Relaxed structures from a DFT study of interstitial Mo in Mo3Si (Pm-3n)

They can include metastable forms and reference structures, such as a clean host or a free molecule. Learned potentials proposed many of the starting structures, and made any amorphous part.

A periodic cell (96 Mo and 32 Si atoms), relaxed in r2SCAN:
128
Lattice="9.7678 9.7678 0 9.7678 0 9.7678 9.7678 0 -9.7678" pbc="T T T"
Mo 8.547 0 -7.326
Mo 10.989 0 -7.326
Si 12.21 2.442 -7.326
Mo 13.431 4.884 -7.326
Mo 15.873 4.884 -7.326
Si 17.094 7.326 -7.326
Mo 9.768 2.442 -6.105
Mo 14.652 2.442 -6.105
Mo 14.652 7.326 -6.105
Mo 19.536 7.326 -6.105
Si 4.884 0 -4.884
Si 9.768 0 -4.884
Mo 7.326 1.221 -4.884
Mo 12.21 1.221 -4.884
Mo 12.21 3.663 -4.884
Mo 17.094 3.663 -4.884
Si 9.768 4.884 -4.884
Si 14.652 4.884 -4.884
Mo 12.21 6.105 -4.884
Mo 17.094 6.105 -4.884
Mo 17.094 8.547 -4.884
Mo 21.978 8.547 -4.884
Mo 9.768 2.442 -3.663
Mo 14.652 2.442 -3.663
Mo 14.652 7.326 -3.663
Mo 19.536 7.326 -3.663
Mo 3.663 0 -2.442
Mo 6.105 0 -2.442
Mo 8.547 0 -2.442
Mo 10.989 0 -2.442
Mo 13.431 0 -2.442
Mo 15.873 0 -2.442
Si 7.326 2.442 -2.442
Si 12.21 2.442 -2.442
Si 17.094 2.442 -2.442
Mo 8.547 4.884 -2.442
Mo 10.989 4.884 -2.442
Mo 13.431 4.884 -2.442
Mo 15.873 4.884 -2.442
Mo 18.315 4.884 -2.442
Mo 20.757 4.884 -2.442
Si 12.21 7.326 -2.442
Si 17.094 7.326 -2.442
Si 21.978 7.326 -2.442
Mo 4.884 2.442 -1.221
Mo 9.768 2.442 -1.221
Mo 14.652 2.442 -1.221
Mo 19.536 2.442 -1.221
Mo 9.768 7.326 -1.221
Mo 14.652 7.326 -1.221
Mo 19.536 7.326 -1.221
Mo 24.42 7.326 -1.221
Si 0 0 0
Si 4.884 0 0
Si 9.768 0 0
Si 14.652 0 0
Mo 2.442 1.221 0
Mo 7.326 1.221 0
Mo 12.21 1.221 0
Mo 17.094 1.221 0
Mo 7.326 3.663 0
Mo 12.21 3.663 0
Mo 17.094 3.663 0
Mo 21.978 3.663 0
Si 4.884 4.884 0
Si 9.768 4.884 0
Si 14.652 4.884 0
Si 19.536 4.884 0
Mo 7.326 6.105 0
Mo 12.21 6.105 0
Mo 17.094 6.105 0
Mo 21.978 6.105 0
Mo 12.21 8.547 0
Mo 17.094 8.547 0
Mo 21.978 8.547 0
Mo 26.862 8.547 0
Mo 4.884 2.442 1.221
Mo 9.768 2.442 1.221
Mo 14.652 2.442 1.221
Mo 19.536 2.442 1.221
Mo 9.768 7.326 1.221
Mo 14.652 7.326 1.221
Mo 19.536 7.326 1.221
Mo 24.42 7.326 1.221
Mo 3.663 0 2.442
Mo 6.105 0 2.442
Mo 8.547 0 2.442
Mo 10.989 0 2.442
Mo 13.431 0 2.442
Mo 15.873 0 2.442
Si 7.326 2.442 2.442
Si 12.21 2.442 2.442
Si 17.094 2.442 2.442
Mo 8.547 4.884 2.442
Mo 10.989 4.884 2.442
Mo 13.431 4.884 2.442
Mo 15.873 4.884 2.442
Mo 18.315 4.884 2.442
Mo 20.757 4.884 2.442
Si 12.21 7.326 2.442
Si 17.094 7.326 2.442
Si 21.978 7.326 2.442
Mo 9.768 2.442 3.663
Mo 14.652 2.442 3.663
Mo 14.652 7.326 3.663
Mo 19.536 7.326 3.663
Si 4.884 0 4.884
Si 9.768 0 4.884
Mo 7.326 1.221 4.884
Mo 12.21 1.221 4.884
Mo 12.21 3.663 4.884
Mo 17.094 3.663 4.884
Si 9.768 4.884 4.884
Si 14.652 4.884 4.884
Mo 12.21 6.105 4.884
Mo 17.094 6.105 4.884
Mo 17.094 8.547 4.884
Mo 21.978 8.547 4.884
Mo 9.768 2.442 6.105
Mo 14.652 2.442 6.105
Mo 14.652 7.326 6.105
Mo 19.536 7.326 6.105
Mo 8.547 0 7.326
Mo 10.989 0 7.326
Si 12.21 2.442 7.326
Mo 13.431 4.884 7.326
Mo 15.873 4.884 7.326
Si 17.094 7.326 7.326

A periodic cell (97 Mo and 32 Si atoms), relaxed in r2SCAN:
129
Lattice="9.7678 9.7678 0 9.7678 0 9.7678 9.7678 0 -9.7678" pbc="T T T"
Mo 12.249 2.36 -7.315
Mo 13.35 4.924 -7.273
Mo 15.829 4.886 -7.337
Si 17.091 7.316 -7.329
Mo 20.728 9.716 -7.341
Mo 18.307 9.758 -7.329
Mo 14.687 2.449 -6.083
Mo 9.76 2.456 -6.11
Mo 14.689 7.339 -6.071
Mo 19.529 7.321 -6.111
Si 9.771 0.005 -4.896
Si 14.625 0.009 -4.877
Mo 7.328 1.217 -4.887
Mo 17.108 3.671 -4.878
Si 14.739 4.851 -4.882
Mo 17.107 6.115 -4.88
Mo 21.973 8.536 -4.884
Mo 17.114 8.554 -4.887
Mo 12.204 1.202 -4.837
Mo 12.264 3.649 -4.747
Si 9.635 4.768 -4.7
Mo 12.509 6.053 -4.507
Mo 9.783 2.414 -3.652
Mo 19.539 7.329 -3.675
Mo 14.656 2.437 -3.638
Mo 14.744 7.359 -3.622
Si 7.331 2.449 -2.451
Mo 18.319 4.88 -2.481
Mo 20.769 4.88 -2.487
Mo 13.447 9.755 -2.462
Mo 6.118 0.011 -2.448
Mo 8.551 0.006 -2.447
Si 12.216 2.43 -2.398
Si 17.093 2.434 -2.443
Mo 8.548 4.883 -2.401
Mo 11.029 4.872 -2.354
Mo 15.896 4.876 -2.421
Si 17.128 7.332 -2.433
Si 21.972 7.312 -2.444
Mo 20.755 9.763 -2.436
Mo 23.198 9.756 -2.432
Mo 25.632 9.76 -2.43
Mo 13.489 4.854 -2.311
Si 12.21 7.365 -2.341
Mo 19.532 2.404 -1.271
Mo 4.893 2.433 -1.237
Mo 9.768 2.446 -1.211
Mo 14.657 2.429 -1.202
Mo 9.762 7.304 -1.249
Mo 14.673 7.326 -1.202
Mo 19.544 7.335 -1.234
Mo 24.411 7.322 -1.227
Mo 22.025 3.616 -0.176
Mo 2.445 1.175 -0.068
Si 19.449 4.903 -0.144
Si 9.765 0.02 -0.008
Mo 7.323 1.234 -0.019
Mo 12.214 1.229 0.007
Mo 17.073 1.199 -0.015
Mo 17.087 3.649 -0.01
Mo 7.313 3.672 -0.008
Mo 12.217 3.655 0.04
Si 9.766 4.89 0.027
Si 24.398 4.893 0.004
Mo 7.314 6.103 -0.004
Mo 12.225 6.092 0.036
Mo 17.1 6.113 -0.007
Mo 21.949 6.085 -0.009
Mo 12.21 8.534 0.02
Mo 26.853 8.536 -0.011
Mo 17.093 8.567 -0.008
Mo 21.968 8.557 -0.034
Si 9.757 9.717 -0.034
Si 14.657 9.765 -0.009
Si 24.41 9.761 0.01
Si 14.679 4.88 0.054
Mo 19.446 2.338 1.143
Mo 4.9 2.447 1.199
Mo 14.666 2.441 1.229
Mo 9.761 2.467 1.213
Mo 9.75 7.318 1.211
Mo 14.655 7.322 1.228
Mo 24.438 7.328 1.217
Mo 19.49 7.401 1.204
Si 20.746 4.295 1.746
Si 22.113 7.536 2.31
Mo 6.079 0.028 2.436
Mo 13.433 0.047 2.442
Mo 15.875 0.006 2.441
Mo 8.495 0.102 2.407
Mo 10.947 0.065 2.426
Si 7.309 2.482 2.434
Si 17.106 2.46 2.441
Mo 8.531 4.885 2.441
Mo 10.989 4.888 2.444
Mo 15.919 4.871 2.45
Mo 18.412 4.924 2.422
Si 17.009 7.324 2.402
Mo 13.424 9.725 2.439
Si 12.208 2.463 2.452
Mo 13.449 4.881 2.452
Si 12.205 7.307 2.452
Mo 20.801 5.866 3.423
Mo 9.752 2.459 3.647
Mo 19.236 7.641 3.619
Mo 14.668 2.439 3.663
Mo 14.649 7.328 3.676
Si 9.769 0.075 4.91
Mo 7.318 1.236 4.892
Mo 12.214 1.186 4.857
Mo 12.22 3.652 4.87
Mo 17.07 3.666 4.887
Si 9.78 4.89 4.857
Si 14.652 4.88 4.868
Mo 12.211 6.097 4.871
Mo 17.059 6.138 4.896
Mo 21.941 8.478 4.854
Mo 17.012 8.586 4.913
Si 24.409 9.762 4.877
Mo 14.653 2.43 6.097
Mo 9.77 2.452 6.079
Mo 14.634 7.322 6.113
Mo 19.573 7.296 6.05
Si 12.215 2.409 7.256
Mo 13.444 4.887 7.284
Mo 15.873 4.883 7.326
Si 17.102 7.321 7.319
Mo 20.754 9.746 7.3
Mo 18.301 9.752 7.315

A periodic cell (97 Mo and 32 Si atoms), relaxed in r2SCAN:
129
Lattice="9.7678 9.7678 0 9.7678 0 9.7678 9.7678 0 -9.7678" pbc="T T T"
Si 9.774 0.006 -9.763
Mo 13.391 5.196 -7.734
Mo 8.549 0.004 -7.329
Mo 12.225 2.457 -7.312
Mo 15.817 4.847 -7.29
Si 17.089 7.315 -7.325
Mo 20.755 9.73 -7.325
Mo 14.965 2.035 -6.146
Mo 9.711 2.431 -6.075
Mo 19.532 7.327 -6.106
Mo 14.67 7.379 -6.137
Si 13.61 3.841 -5.926
Si 9.764 0.002 -4.882
Mo 7.294 1.21 -4.878
Mo 12.22 1.201 -4.858
Mo 17.148 3.632 -4.867
Mo 12.247 6.049 -4.922
Mo 17.166 6.119 -4.876
Mo 21.983 8.549 -4.898
Mo 17.099 8.556 -4.887
Mo 11.803 3.623 -4.572
Si 14.899 5.13 -4.639
Mo 14.615 2.478 -3.72
Mo 19.544 7.332 -3.669
Mo 9.659 2.412 -3.617
Mo 14.661 7.397 -3.65
Mo 20.747 4.891 -2.475
Si 12.212 7.321 -2.454
Si 21.98 7.347 -2.484
Mo 6.101 0.008 -2.436
Mo 10.973 0.001 -2.444
Mo 13.434 0.015 -2.447
Mo 15.89 0.012 -2.444
Si 7.285 2.444 -2.421
Si 12.197 2.417 -2.357
Si 17.083 2.444 -2.448
Mo 8.519 4.891 -2.415
Mo 13.4 4.902 -2.39
Mo 15.887 4.893 -2.371
Mo 18.325 4.882 -2.439
Si 17.095 7.327 -2.442
Mo 13.431 9.764 -2.441
Mo 18.3 9.756 -2.436
Mo 10.941 4.914 -2.342
Mo 24.427 7.354 -1.25
Mo 4.871 2.446 -1.22
Mo 9.743 2.431 -1.199
Mo 19.54 2.44 -1.221
Mo 14.644 2.46 -1.246
Mo 9.763 7.337 -1.208
Mo 14.651 7.33 -1.213
Mo 19.525 7.333 -1.237
Mo 21.968 3.693 -0.059
Mo 21.949 6.152 -0.11
Si 9.769 0.001 0
Si 14.653 0.043 -0.023
Mo 2.444 1.219 -0.039
Mo 7.326 1.205 0
Mo 12.205 1.233 0.007
Mo 17.094 1.228 -0.012
Mo 7.322 3.666 0.014
Mo 12.194 3.674 0.016
Mo 17.096 3.662 -0.005
Si 9.746 4.884 0.042
Si 14.638 4.874 0.016
Si 19.538 4.886 -0.006
Mo 7.325 6.121 0.011
Mo 12.203 6.116 0.024
Mo 17.101 6.1 0.007
Mo 12.208 8.548 0.003
Mo 17.102 8.531 -0.012
Mo 21.967 8.57 -0.026
Mo 26.873 8.561 -0.007
Si 14.655 9.763 0.001
Mo 9.777 2.437 1.232
Mo 14.655 2.446 1.21
Mo 19.499 2.443 1.218
Mo 4.912 2.451 1.2
Mo 9.758 7.326 1.227
Mo 14.659 7.293 1.21
Mo 19.537 7.325 1.204
Mo 24.45 7.427 1.172
Mo 11.001 0.008 2.436
Mo 13.443 0.017 2.425
Mo 15.884 0.024 2.433
Si 7.412 2.428 2.417
Si 12.215 2.447 2.446
Si 17.08 2.444 2.442
Mo 10.979 4.887 2.446
Mo 13.427 4.877 2.441
Mo 15.867 4.869 2.436
Mo 18.317 4.871 2.445
Si 12.211 7.312 2.444
Si 17.116 7.285 2.443
Si 21.954 7.412 2.427
Mo 13.462 9.71 2.43
Mo 15.92 9.658 2.412
Mo 18.338 9.743 2.43
Mo 8.523 4.875 2.459
Mo 20.737 4.911 2.451
Mo 14.663 7.304 3.649
Mo 9.786 2.426 3.674
Mo 14.645 2.442 3.657
Mo 19.551 7.322 3.665
Si 14.642 0.017 4.868
Mo 7.427 1.173 4.913
Mo 12.215 1.211 4.886
Mo 12.21 3.658 4.876
Mo 17.073 3.65 4.894
Si 9.785 4.869 4.873
Si 14.639 4.871 4.87
Si 19.435 4.942 4.899
Mo 12.205 6.098 4.868
Mo 17.078 6.094 4.888
Mo 17.122 8.518 4.89
Mo 21.996 8.523 4.875
Si 14.668 9.667 4.94
Si 19.579 9.746 4.883
Mo 9.793 2.434 6.115
Mo 14.637 2.436 6.098
Mo 14.657 7.309 6.093
Mo 19.548 7.325 6.121
Si 12.213 2.443 7.311
Mo 13.419 4.895 7.303
Mo 15.862 4.888 7.309
Si 17.098 7.33 7.329
Mo 18.33 9.762 7.336
Mo 20.764 9.757 7.325
Si 14.71 4.899 9.667

A periodic cell (97 Mo and 32 Si atoms), relaxed in r2SCAN:
129
Lattice="9.7678 9.7678 0 9.7678 0 9.7678 9.7678 0 -9.7678" pbc="T T T"
Si 14.643 4.874 -9.758
Mo 20.812 9.474 -7.8
Si 12.275 2.505 -7.39
Mo 18.336 9.758 -7.351
Mo 13.422 4.886 -7.323
Mo 15.871 4.88 -7.326
Si 17.09 7.318 -7.324
Mo 9.475 2.916 -6.16
Mo 14.717 2.458 -6.076
Mo 14.645 7.316 -6.108
Mo 19.523 7.293 -6.134
Mo 10.791 1.022 -5.906
Mo 7.293 1.25 -4.871
Mo 12.191 3.649 -4.888
Mo 17.135 3.672 -4.881
Si 14.643 4.875 -4.885
Mo 12.209 6.099 -4.902
Mo 17.085 6.087 -4.881
Mo 16.996 8.519 -4.878
Mo 22.003 8.567 -4.874
Mo 12.685 1.276 -4.59
Si 19.241 9.472 -4.588
Mo 9.759 2.467 -3.683
Mo 14.642 7.313 -3.669
Mo 14.786 2.491 -3.606
Mo 19.531 7.227 -3.636
Mo 10.992 4.872 -2.451
Si 12.207 7.301 -2.493
Mo 13.441 9.764 -2.482
Si 7.319 2.44 -2.438
Si 17.145 2.439 -2.417
Si 12.219 2.473 -2.365
Mo 8.528 4.876 -2.442
Mo 13.449 4.881 -2.445
Mo 15.89 4.892 -2.436
Mo 18.322 4.873 -2.429
Mo 20.761 4.876 -2.432
Si 17.091 7.322 -2.438
Si 21.977 7.322 -2.435
Mo 15.856 9.765 -2.432
Mo 20.787 9.755 -2.409
Mo 25.663 9.762 -2.416
Mo 23.239 9.737 -2.346
Mo 18.288 9.762 -2.343
Mo 4.88 2.442 -1.218
Mo 9.764 2.43 -1.24
Mo 14.676 2.45 -1.195
Mo 19.555 2.44 -1.215
Mo 9.763 7.3 -1.243
Mo 14.661 7.32 -1.238
Mo 19.533 7.316 -1.203
Mo 24.426 7.311 -1.207
Mo 2.459 1.192 -0.065
Mo 12.259 8.49 -0.133
Si 4.876 0.001 0.01
Si 9.781 0.012 0.015
Mo 7.317 1.224 0.008
Mo 12.222 1.211 0.012
Mo 17.104 1.223 0.011
Mo 7.318 3.655 -0.003
Mo 12.217 3.651 0.007
Mo 17.098 3.68 0.003
Mo 21.976 3.653 -0.002
Si 9.765 4.847 -0.023
Si 14.656 4.887 -0.003
Si 19.538 4.874 0.009
Mo 7.312 6.09 -0.006
Mo 12.219 6.079 -0.024
Mo 17.089 6.121 -0.009
Mo 21.979 6.102 0.004
Mo 21.982 8.536 0.013
Mo 26.862 8.527 0.008
Mo 17.082 8.553 0.01
Si 24.443 9.764 0.037
Mo 4.887 2.439 1.231
Mo 9.768 2.442 1.212
Mo 14.646 2.448 1.232
Mo 19.541 2.422 1.235
Mo 9.738 7.229 1.182
Mo 14.65 7.329 1.204
Mo 24.423 7.317 1.229
Mo 19.533 7.366 1.212
Mo 6.1 0.018 2.444
Mo 8.552 0.011 2.433
Mo 10.995 0.009 2.44
Si 7.344 2.442 2.444
Si 12.207 2.438 2.446
Si 17.018 2.45 2.411
Mo 8.537 4.87 2.439
Mo 10.979 4.872 2.431
Mo 13.42 4.877 2.436
Mo 15.848 4.907 2.434
Mo 20.729 4.949 2.426
Mo 18.259 5.017 2.393
Si 12.242 7.249 2.433
Si 21.977 7.343 2.442
Si 17.07 7.376 2.445
Mo 23.208 9.767 2.442
Mo 3.65 0.004 2.462
Mo 25.661 9.763 2.454
Mo 19.526 7.355 3.646
Mo 9.778 2.444 3.658
Mo 14.641 2.453 3.673
Mo 14.641 7.335 3.661
Si 9.781 0.013 4.871
Si 14.637 0.012 4.872
Mo 7.356 1.237 4.894
Mo 12.213 1.226 4.875
Mo 12.211 3.672 4.885
Mo 16.998 3.702 4.915
Si 9.781 4.869 4.872
Si 14.616 4.907 4.888
Si 19.533 5.01 4.948
Mo 12.199 6.124 4.889
Mo 17.068 6.127 4.89
Mo 17.115 8.556 4.89
Mo 21.987 8.551 4.872
Si 14.779 9.704 4.888
Mo 14.639 2.445 6.115
Mo 9.78 2.45 6.1
Mo 14.645 7.325 6.125
Mo 19.531 7.346 6.095
Si 12.211 2.44 7.309
Mo 13.424 4.886 7.334
Mo 15.859 4.89 7.341
Si 17.093 7.324 7.328
Mo 18.325 9.762 7.306
Mo 20.774 9.758 7.297
Si 19.473 9.764 9.641
